Relaxed structures from a DFT study of a Si vacancy near the interface of pseudomorphic Si0.5Ge0.5 on Si(001)

They can include metastable forms and reference structures, such as a clean host or a free molecule. Learned potentials proposed many of the starting structures, and made any amorphous part.

A periodic cell (Ge60Si179, charge -1, net moment 1 μB), relaxed in r2SCAN:
239
Lattice="12.174 0 0 0 12.174 0 0 0 33.1968" pbc="T T T"
Ge 7.913 0.605 0.69
Si 11.592 1.828 0.673
Si 3.045 3.032 0.729
Si 6.675 4.275 0.673
Ge 10.349 5.481 0.667
Ge 1.836 6.68 0.715
Si 5.467 7.974 0.69
Ge 9.122 9.172 0.701
Ge 0.633 10.323 0.695
Si 4.27 11.582 0.724
Ge 0.024 0.028 2.112
Si 3.65 1.214 2.115
Ge 7.249 2.459 2.112
Ge 10.995 3.635 2.102
Si 2.412 4.824 2.114
Ge 6.073 6.116 2.058
Ge 9.785 7.323 2.132
Si 1.227 8.505 2.125
Si 4.891 9.77 2.099
Si 8.48 10.968 2.128
Si 1.86 0.615 3.521
Si 5.442 1.794 3.523
Ge 9.125 3.045 3.527
Si 0.624 4.261 3.526
Ge 4.227 5.478 3.507
Ge 7.898 6.732 3.533
Si 11.635 7.883 3.523
Ge 3.055 9.151 3.515
Si 6.681 10.365 3.516
Ge 10.318 11.559 3.513
Si 0.019 6.066 4.898
Si 3.641 7.305 4.912
Si 7.28 8.562 4.906
Ge 10.987 9.7 4.915
Si 2.458 11.002 4.915
Si 6.074 12.172 4.909
Ge 9.72 1.212 4.998
Ge 1.218 2.428 4.951
Ge 4.856 3.619 4.952
Ge 8.492 4.872 4.973
Si 7.845 0.612 6.337
Ge 1.838 6.655 6.327
Ge 5.468 7.9 6.302
Ge 9.116 9.084 6.334
Ge 0.638 10.41 6.35
Si 4.259 11.592 6.29
Si 11.57 1.81 6.386
Si 3.03 3.051 6.377
Si 6.679 4.216 6.364
Ge 10.39 5.472 6.36
Si 7.256 2.408 7.728
Si 10.984 3.618 7.743
Ge 4.84 9.771 7.715
Ge 8.54 10.98 7.735
Si -0.001 0.031 7.799
Ge 3.647 1.208 7.76
Si 2.454 4.842 7.766
Ge 6.072 6.045 7.768
Si 9.71 7.27 7.773
Ge 1.19 8.511 7.759
Ge 9.12 3.004 9.096
Si 7.912 6.68 9.142
Si 1.81 0.609 9.181
Si 5.478 1.853 9.159
Ge 0.621 4.225 9.181
Si 4.237 5.433 9.172
Ge 11.513 7.883 9.208
Ge 3.023 9.143 9.199
Ge 6.69 10.357 9.163
Si 10.371 11.536 9.156
Ge 8.503 4.854 10.541
Ge 6.096 0.048 10.59
Ge 9.724 1.167 10.569
Si 1.257 2.4 10.6
Si 4.829 3.625 10.555
Si 0.015 6.051 10.598
Ge 3.646 7.252 10.603
Ge 7.301 8.484 10.581
Si 10.902 9.739 10.574
Si 2.389 10.987 10.562
Si 7.922 0.596 12.028
Ge 11.588 1.784 11.993
Si 3.053 3.027 11.983
Ge 6.659 4.198 11.983
Ge 10.349 5.453 11.991
Si 1.805 6.623 11.994
Si 5.48 7.87 11.989
Si 9.111 9.165 11.979
Ge 0.569 10.35 11.965
Ge 4.207 11.585 11.973
Si 3.645 1.235 13.385
Si 7.318 2.391 13.408
Si 2.431 4.83 13.382
Ge 6.048 6.061 13.43
Ge 9.674 7.32 13.389
Ge 1.199 8.471 13.372
Ge 4.879 9.711 13.367
Si 8.538 10.957 13.383
Si 12.132 12.136 13.42
Ge 10.924 3.599 13.464
Ge 1.813 0.596 14.76
Ge 5.481 1.793 14.822
Si 0.628 4.245 14.766
Si 4.208 5.446 14.819
Si 7.892 6.643 14.818
Ge 11.514 7.935 14.836
Ge 3.052 9.064 14.818
Ge 6.723 10.354 14.811
Si 10.324 11.534 14.798
Si 9.063 2.976 14.857
Ge 1.192 2.441 16.206
Si 4.854 3.652 16.19
Si 8.503 4.829 16.181
Ge 0.02 6.045 16.189
Si 3.675 7.256 16.231
Ge 7.303 8.467 16.236
Si 10.899 9.77 16.233
Ge 2.427 10.937 16.224
Ge 9.635 1.102 16.296
Si 6.066 12.134 16.265
Si 10.342 5.405 17.542
Si 11.526 1.788 17.595
Si 3.056 3.044 17.578
Si 6.684 4.234 17.555
Si 1.848 6.693 17.583
Si 5.445 7.954 17.643
Si 9.121 9.111 17.65
Si 0.558 10.338 17.576
Si 4.263 11.529 17.625
Si 7.804 0.386 17.796
Si 3.64 1.217 18.932
Si 7.264 2.389 18.94
Si 10.941 3.62 18.936
Si 2.449 4.869 18.936
Si 6.104 6.084 18.917
Si 9.789 7.239 18.886
Si 1.223 8.527 18.919
Si 12.124 12.145 18.946
Si 4.984 9.823 19.061
Si 8.323 10.622 19.312
Si 7.947 6.732 20.245
Si 3.062 9.178 20.244
Si 1.799 0.606 20.281
Si 5.45 1.814 20.324
Si 9.103 3.034 20.28
Si 0.608 4.259 20.275
Si 4.276 5.499 20.284
Si 11.581 7.905 20.275
Si 10.292 11.518 20.315
Si 7.481 8.82 21.271
Si 6.086 12.034 21.457
Si 9.712 1.206 21.645
Si 1.21 2.439 21.637
Si 4.866 3.674 21.639
Si 8.531 4.896 21.62
Si 0.033 6.096 21.634
Si 3.692 7.366 21.599
Si 2.455 10.975 21.64
Si 11.021 9.742 21.659
Si 5.61 8.101 22.771
Si 7.833 0.589 22.913
Si 9.146 9.163 22.932
Si 4.306 11.622 22.938
Si 11.55 1.836 22.986
Si 3.04 3.068 22.991
Si 6.704 4.298 22.977
Si 10.365 5.495 22.98
Si 1.871 6.729 22.977
Si 0.652 10.368 23.007
Si 6.134 6.218 24.224
Si 3.661 1.239 24.329
Si 7.305 2.438 24.309
Si 10.964 3.67 24.345
Si 2.451 4.904 24.34
Si 9.742 7.335 24.314
Si 4.904 9.784 24.278
Si 8.523 10.985 24.305
Si 0.005 0.019 24.35
Si 1.245 8.539 24.351
Si 4.31 5.554 25.633
Si 1.838 0.638 25.696
Si 5.487 1.855 25.685
Si 9.127 3.055 25.686
Si 0.62 4.292 25.7
Si 7.922 6.73 25.675
Si 11.57 7.941 25.687
Si 3.09 9.153 25.671
Si 6.708 10.371 25.677
Si 10.339 11.586 25.69
Si 6.097 0.023 27.045
Si 4.897 3.707 27.017
Si 8.521 4.891 27.04
Si 3.673 7.332 27.042
Si 7.313 8.548 27.048
Si 2.458 10.977 27.038
Si 9.745 1.238 27.059
Si 1.23 2.465 27.058
Si 0.001 6.117 27.058
Si 10.959 9.764 27.055
Si 7.915 0.627 28.418
Si 11.577 1.849 28.417
Si 3.069 3.088 28.396
Si 6.705 4.281 28.415
Si 10.346 5.498 28.413
Si 1.84 6.724 28.408
Si 5.491 7.928 28.413
Si 9.133 9.151 28.421
Si 0.627 10.371 28.401
Si 4.274 11.588 28.41
Si 0.023 0.021 29.774
Si 3.665 1.249 29.764
Si 7.304 2.449 29.785
Si 10.962 3.671 29.781
Si 2.448 4.898 29.775
Si 6.088 6.101 29.781
Si 9.734 7.319 29.782
Si 1.227 8.551 29.774
Si 4.877 9.755 29.769
Si 8.525 10.978 29.785
Si 1.849 0.628 31.145
Si 9.135 3.052 31.143
Si 0.626 4.272 31.137
Si 7.905 6.709 31.149
Si 11.569 7.932 31.129
Si 3.057 9.149 31.142
Si 6.691 10.363 31.141
Si 10.366 11.586 31.133
Si 5.473 1.845 31.152
Si 4.266 5.496 31.157
Si 6.06 0.004 32.506
Si 9.771 1.232 32.508
Si 1.239 2.449 32.519
Si 4.849 3.661 32.53
Si 8.489 4.866 32.499
Si 0.011 6.104 32.477
Si 3.672 7.333 32.513
Si 7.282 8.536 32.507
Si 10.961 9.758 32.487
Si 2.479 10.976 32.513

A periodic cell (Ge60Si179, charge -1, net moment 1 μB), relaxed in r2SCAN:
239
Lattice="12.174 0 0 0 12.174 0 0 0 33.1968" pbc="T T T"
Ge 7.917 0.594 0.691
Si 11.597 1.818 0.674
Si 3.051 3.021 0.73
Si 6.683 4.262 0.668
Ge 10.352 5.47 0.664
Ge 1.839 6.669 0.714
Si 5.471 7.961 0.688
Ge 9.123 9.16 0.701
Ge 0.633 10.309 0.701
Si 4.274 11.571 0.728
Ge 0.026 0.02 2.114
Si 3.654 1.207 2.116
Ge 7.252 2.451 2.111
Ge 10.997 3.627 2.103
Si 2.416 4.815 2.115
Ge 6.078 6.105 2.055
Ge 9.787 7.314 2.131
Si 1.229 8.494 2.127
Si 4.894 9.76 2.1
Si 8.482 10.959 2.128
Si 1.861 0.616 3.521
Si 5.444 1.794 3.524
Ge 9.124 3.045 3.528
Si 0.625 4.259 3.526
Ge 4.229 5.476 3.506
Ge 7.898 6.73 3.532
Si 11.634 7.88 3.523
Ge 3.056 9.149 3.515
Si 6.681 10.364 3.517
Ge 10.317 11.558 3.513
Si 6.074 0 4.91
Si 0.017 6.066 4.898
Si 3.641 7.305 4.911
Si 7.279 8.563 4.905
Ge 10.986 9.701 4.913
Si 2.46 11.004 4.914
Ge 9.718 1.214 4.999
Ge 1.217 2.429 4.952
Ge 4.856 3.62 4.954
Ge 8.488 4.875 4.976
Si 7.841 0.623 6.339
Ge 1.835 6.662 6.325
Ge 5.465 7.908 6.303
Ge 9.112 9.094 6.332
Ge 0.636 10.42 6.344
Si 4.257 11.601 6.291
Si 11.566 1.821 6.386
Si 3.027 3.059 6.379
Si 6.674 4.226 6.37
Ge 10.384 5.482 6.36
Si 7.252 2.42 7.734
Si 10.977 3.63 7.742
Ge 4.837 9.781 7.716
Ge 8.536 10.992 7.735
Si 12.169 0.041 7.794
Ge 3.645 1.219 7.761
Si 2.448 4.853 7.767
Ge 6.063 6.058 7.774
Si 9.704 7.283 7.771
Ge 1.189 8.525 7.752
Ge 9.116 3.024 9.101
Si 7.905 6.7 9.142
Si 1.803 0.622 9.177
Si 5.471 1.874 9.165
Ge 0.611 4.244 9.181
Si 4.222 5.454 9.179
Ge 11.508 7.908 9.198
Ge 3.017 9.159 9.197
Ge 6.684 10.376 9.165
Si 10.366 11.555 9.153
Ge 8.496 4.879 10.543
Ge 6.089 0.068 10.594
Ge 9.722 1.185 10.571
Si 1.244 2.414 10.593
Si 4.818 3.65 10.561
Si 0.01 6.083 10.588
Ge 3.627 7.276 10.615
Ge 7.293 8.505 10.583
Si 10.896 9.762 10.57
Si 2.382 11.002 10.56
Si 7.917 0.625 12.029
Ge 11.584 1.801 12
Si 3.03 3.052 11.977
Ge 6.649 4.234 11.987
Ge 10.348 5.5 11.979
Si 1.777 6.661 12.009
Si 5.467 7.898 11.991
Si 9.104 9.197 11.976
Ge 0.56 10.372 11.963
Ge 4.196 11.608 11.972
Si 3.625 1.261 13.375
Si 7.308 2.425 13.402
Ge 10.931 3.649 13.435
Si 2.406 4.855 13.375
Ge 6.039 6.099 13.441
Ge 9.668 7.362 13.39
Ge 1.157 8.509 13.404
Ge 4.863 9.736 13.37
Si 8.531 10.987 13.385
Si 12.135 12.148 13.431
Ge 1.817 0.606 14.777
Ge 5.459 1.821 14.802
Si 9.071 3.062 14.811
Si 0.61 4.282 14.776
Si 4.185 5.458 14.802
Si 7.888 6.707 14.823
Ge 3.033 9.086 14.822
Ge 6.709 10.389 14.807
Si 10.319 11.56 14.804
Ge 11.46 7.996 14.892
Si 6.053 0.003 16.244
Ge 9.685 1.213 16.21
Ge 1.202 2.47 16.202
Si 4.845 3.676 16.177
Si 8.501 4.892 16.166
Ge 12.153 6.08 16.206
Si 3.632 7.251 16.209
Ge 7.279 8.521 16.26
Si 10.808 9.832 16.329
Ge 2.441 10.948 16.258
Si 6.673 4.311 17.517
Si 7.843 0.605 17.642
Si 11.535 1.845 17.589
Si 3.07 3.04 17.577
Si 10.29 5.498 17.573
Si 1.823 6.694 17.584
Si 5.402 7.919 17.603
Si 0.544 10.358 17.596
Si 4.316 11.485 17.667
Si 8.959 9.272 17.8
Si 12.131 0.014 18.945
Si 3.675 1.199 18.922
Si 7.287 2.509 18.881
Si 10.931 3.679 18.933
Si 2.442 4.863 18.931
Si 6.079 6.095 18.914
Si 9.694 7.338 18.945
Si 1.2 8.521 18.928
Si 5.03 9.7 19.078
Si 8.181 11.113 19.309
Si 3.071 9.111 20.236
Si 1.83 0.599 20.274
Si 5.523 1.815 20.257
Si 9.118 3.052 20.283
Si 0.609 4.261 20.278
Si 4.274 5.461 20.282
Si 7.881 6.713 20.303
Si 11.55 7.914 20.282
Si 10.289 11.594 20.313
Si 6.413 12.047 21.287
Si 7.213 8.639 21.463
Si 1.249 2.436 21.628
Si 4.902 3.634 21.632
Si 8.523 4.88 21.633
Si 0.004 6.089 21.636
Si 3.658 7.297 21.629
Si 10.95 9.751 21.634
Si 2.489 10.934 21.6
Si 9.795 1.261 21.668
Si 4.471 11.497 22.77
Si 7.949 0.597 22.941
Si 5.527 7.9 22.934
Si 9.065 9.12 22.908
Si 11.618 1.849 23.008
Si 3.084 3.024 22.978
Si 6.716 4.252 22.993
Si 10.352 5.481 22.991
Si 1.841 6.68 22.986
Si 0.642 10.344 22.967
Si 3.767 1.142 24.223
Si 7.327 2.411 24.323
Si 2.46 4.852 24.342
Si 6.103 6.087 24.329
Si 9.732 7.327 24.313
Si 1.234 8.517 24.336
Si 4.917 9.729 24.279
Si 8.546 10.944 24.309
Si 0.036 12.165 24.335
Si 10.982 3.664 24.357
Si 1.912 0.581 25.633
Si 5.505 1.802 25.675
Si 9.152 3.025 25.693
Si 0.638 4.261 25.71
Si 4.285 5.47 25.695
Si 7.93 6.689 25.692
Si 11.57 7.912 25.685
Si 3.082 9.137 25.661
Si 6.72 10.339 25.674
Si 10.369 11.551 25.683
Si 1.273 2.409 27.022
Si 4.891 3.632 27.043
Si 3.674 7.308 27.039
Si 2.469 10.948 27.038
Si 6.11 12.157 27.047
Si 9.764 1.2 27.055
Si 8.539 4.856 27.051
Si 0.017 6.092 27.059
Si 7.321 8.516 27.051
Si 10.974 9.734 27.058
Si 7.93 0.597 28.415
Si 11.61 1.809 28.395
Si 3.069 3.035 28.413
Si 6.713 4.243 28.415
Si 10.365 5.468 28.417
Si 1.848 6.706 28.413
Si 5.494 7.903 28.41
Si 9.143 9.125 28.419
Si 0.637 10.349 28.404
Si 4.283 11.558 28.413
Si 3.669 1.209 29.78
Si 7.317 2.418 29.785
Si 10.988 3.635 29.768
Si 2.457 4.87 29.771
Si 6.094 6.072 29.774
Si 9.744 7.293 29.78
Si 1.236 8.53 29.779
Si 4.884 9.727 29.772
Si 8.534 10.952 29.787
Si 0.033 12.168 29.778
Si 9.153 3.028 31.134
Si 0.637 4.251 31.137
Si 7.911 6.688 31.143
Si 11.575 7.915 31.13
Si 3.063 9.131 31.147
Si 6.698 10.343 31.142
Si 10.372 11.568 31.134
Si 1.852 0.601 31.157
Si 5.482 1.821 31.154
Si 4.273 5.474 31.154
Si 9.778 1.215 32.509
Si 1.247 2.432 32.522
Si 4.857 3.642 32.528
Si 8.5 4.845 32.49
Si 0.017 6.086 32.475
Si 3.678 7.312 32.513
Si 7.287 8.515 32.505
Si 10.966 9.741 32.489
Si 2.482 10.954 32.523
Si 6.067 12.158 32.509

A periodic cell (Ge60Si179, charge -1, net moment 1 μB), relaxed in r2SCAN:
239
Lattice="12.174 0 0 0 12.174 0 0 0 33.1968" pbc="T T T"
Ge 7.923 0.602 0.69
Si 11.603 1.825 0.673
Si 3.056 3.028 0.73
Si 6.687 4.271 0.67
Ge 10.358 5.478 0.666
Ge 1.846 6.677 0.715
Si 5.477 7.97 0.689
Ge 9.13 9.168 0.7
Ge 0.642 10.319 0.698
Si 4.28 11.578 0.725
Ge 0.031 0.026 2.113
Si 3.658 1.211 2.115
Ge 7.256 2.456 2.111
Ge 11.002 3.633 2.102
Si 2.42 4.821 2.114
Ge 6.08 6.112 2.056
Ge 9.791 7.321 2.132
Si 1.234 8.502 2.126
Si 4.898 9.766 2.1
Si 8.487 10.965 2.128
Si 1.866 0.615 3.522
Si 5.448 1.795 3.523
Ge 9.131 3.046 3.527
Si 0.631 4.261 3.526
Ge 4.233 5.478 3.507
Ge 7.902 6.733 3.532
Si 11.64 7.883 3.523
Ge 3.06 9.151 3.516
Si 6.686 10.366 3.516
Ge 10.323 11.559 3.513
Si 6.076 -0.001 4.909
Si 0.022 6.066 4.898
Si 3.644 7.305 4.913
Si 7.282 8.564 4.906
Ge 10.99 9.701 4.914
Si 2.462 11.002 4.917
Ge 9.723 1.213 4.997
Ge 1.222 2.429 4.952
Ge 4.859 3.62 4.953
Ge 8.493 4.875 4.973
Si 7.846 0.617 6.337
Ge 1.839 6.658 6.328
Ge 5.468 7.905 6.305
Ge 9.117 9.09 6.333
Ge 0.639 10.412 6.35
Si 4.26 11.596 6.292
Si 11.572 1.814 6.385
Si 3.032 3.054 6.379
Si 6.679 4.222 6.366
Ge 10.39 5.477 6.358
Si 7.255 2.414 7.729
Si 10.98 3.623 7.739
Ge 4.837 9.776 7.719
Ge 8.538 10.986 7.734
Si 12.171 0.034 7.797
Ge 3.646 1.212 7.763
Si 2.452 4.845 7.768
Ge 6.07 6.051 7.772
Si 9.709 7.277 7.771
Ge 1.188 8.514 7.761
Ge 9.118 3.013 9.096
Si 7.911 6.691 9.141
Si 1.805 0.613 9.182
Si 5.477 1.862 9.161
Ge 0.614 4.23 9.178
Si 4.231 5.443 9.176
Ge 11.507 7.89 9.209
Ge 3.017 9.151 9.203
Ge 6.688 10.366 9.165
Si 10.367 11.545 9.154
Ge 8.503 4.866 10.539
Ge 6.093 0.057 10.593
Ge 9.717 1.175 10.568
Si 1.24 2.403 10.597
Si 4.826 3.635 10.556
Si 0.007 6.055 10.597
Ge 3.635 7.263 10.612
Ge 7.299 8.494 10.582
Si 10.895 9.749 10.573
Si 2.379 10.993 10.569
Si 7.919 0.605 12.032
Ge 11.573 1.789 12.002
Si 3.036 3.038 11.969
Ge 6.661 4.215 11.98
Ge 10.347 5.459 11.998
Si 1.785 6.641 11.999
Si 5.476 7.883 11.988
Si 9.107 9.179 11.982
Ge 0.552 10.363 11.972
Ge 4.202 11.595 11.973
Si 3.625 1.251 13.368
Si 7.318 2.409 13.403
Si 2.411 4.837 13.369
Ge 6.052 6.079 13.431
Ge 9.681 7.336 13.388
Ge 1.162 8.485 13.387
Ge 4.881 9.724 13.368
Si 8.534 10.969 13.393
Si 12.1 12.139 13.438
Ge 10.908 3.601 13.478
Ge 1.793 0.614 14.745
Ge 5.464 1.823 14.788
Si 0.615 4.26 14.77
Si 4.195 5.447 14.789
Si 7.904 6.67 14.812
Ge 3.037 9.075 14.795
Ge 6.721 10.37 14.822
Si 10.3 11.529 14.843
Si 9.051 2.971 14.881
Ge 11.476 7.977 14.884
Si 6.063 0.014 16.233
Ge 1.178 2.451 16.204
Si 4.844 3.67 16.174
Si 8.505 4.853 16.172
Ge 0 6.064 16.194
Si 3.645 7.247 16.187
Ge 2.385 10.942 16.192
Ge 9.584 1.085 16.349
Ge 7.361 8.5 16.252
Si 10.798 9.778 16.338
Si 6.674 4.284 17.529
Si 5.452 7.902 17.537
Si 4.236 11.57 17.54
Si 11.513 1.794 17.595
Si 3.054 3.051 17.566
Si 10.325 5.437 17.555
Si 1.844 6.697 17.573
Si 0.541 10.343 17.576
Si 7.717 0.392 17.87
Si 9.003 9.258 17.861
Si 3.661 1.225 18.915
Si 7.265 2.455 18.896
Si 10.942 3.638 18.929
Si 2.453 4.875 18.926
Si 6.108 6.106 18.909
Si 9.779 7.297 18.883
Si 1.272 8.545 18.912
Si 5.004 9.795 18.861
Si 12.15 12.16 18.946
Si 7.139 10.576 19.725
Si 3.147 9.178 20.235
Si 1.833 0.614 20.269
Si 5.475 1.866 20.287
Si 9.106 3.04 20.267
Si 0.616 4.262 20.267
Si 4.287 5.496 20.271
Si 7.958 6.715 20.257
Si 11.61 7.908 20.26
Si 10.309 11.527 20.258
Si 7.407 8.7 21.408
Si 6.222 12.131 21.441
Si 9.747 1.203 21.601
Si 1.235 2.442 21.625
Si 4.878 3.682 21.643
Si 8.539 4.883 21.622
Si 0.039 6.095 21.627
Si 3.706 7.347 21.605
Si 11 9.746 21.609
Si 2.491 10.971 21.61
Si 7.923 0.613 22.945
Si 5.59 8.008 22.859
Si 9.157 9.144 22.935
Si 4.379 11.571 22.882
Si 11.578 1.83 22.966
Si 3.06 3.059 22.986
Si 6.721 4.281 22.985
Si 10.375 5.489 22.976
Si 1.877 6.718 22.97
Si 0.66 10.357 22.965
Si 0.031 0.006 24.322
Si 3.72 1.208 24.284
Si 7.331 2.438 24.323
Si 10.983 3.661 24.334
Si 2.467 4.892 24.339
Si 6.138 6.159 24.278
Si 9.761 7.325 24.319
Si 1.254 8.535 24.333
Si 4.925 9.761 24.288
Si 8.553 10.967 24.31
Si 1.879 0.615 25.658
Si 5.51 1.837 25.684
Si 9.156 3.048 25.69
Si 0.637 4.28 25.694
Si 4.312 5.52 25.661
Si 7.944 6.713 25.687
Si 11.59 7.93 25.685
Si 3.096 9.149 25.666
Si 6.732 10.36 25.679
Si 10.374 11.573 25.684
Si 6.116 0.008 27.046
Si 1.261 2.443 27.034
Si 4.907 3.678 27.031
Si 8.545 4.878 27.049
Si 3.684 7.324 27.041
Si 2.472 10.969 27.034
Si 9.769 1.224 27.054
Si 0.021 6.105 27.056
Si 7.331 8.535 27.051
Si 10.98 9.752 27.054
Si 7.937 0.616 28.415
Si 11.605 1.834 28.405
Si 3.08 3.067 28.4
Si 6.722 4.266 28.416
Si 10.369 5.488 28.417
Si 1.855 6.716 28.409
Si 5.504 7.92 28.411
Si 9.152 9.142 28.42
Si 0.643 10.364 28.402
Si 4.288 11.577 28.409
Si 0.038 0.012 29.775
Si 3.677 1.234 29.769
Si 7.322 2.436 29.784
Si 10.986 3.657 29.775
Si 2.462 4.886 29.773
Si 6.102 6.091 29.778
Si 9.75 7.311 29.782
Si 1.242 8.543 29.774
Si 4.89 9.745 29.768
Si 8.541 10.969 29.785
Si 1.861 0.618 31.15
Si 9.155 3.043 31.139
Si 0.642 4.264 31.138
Si 7.918 6.702 31.146
Si 11.582 7.927 31.13
Si 3.07 9.143 31.142
Si 6.704 10.356 31.14
Si 10.38 11.581 31.133
Si 5.487 1.836 31.151
Si 4.28 5.488 31.154
Si 9.783 1.227 32.508
Si 1.252 2.442 32.52
Si 4.862 3.654 32.528
Si 8.503 4.859 32.494
Si 0.022 6.098 32.476
Si 3.683 7.325 32.512
Si 7.293 8.529 32.505
Si 10.972 9.753 32.488
Si 2.489 10.967 32.517
Si 6.071 12.171 32.506
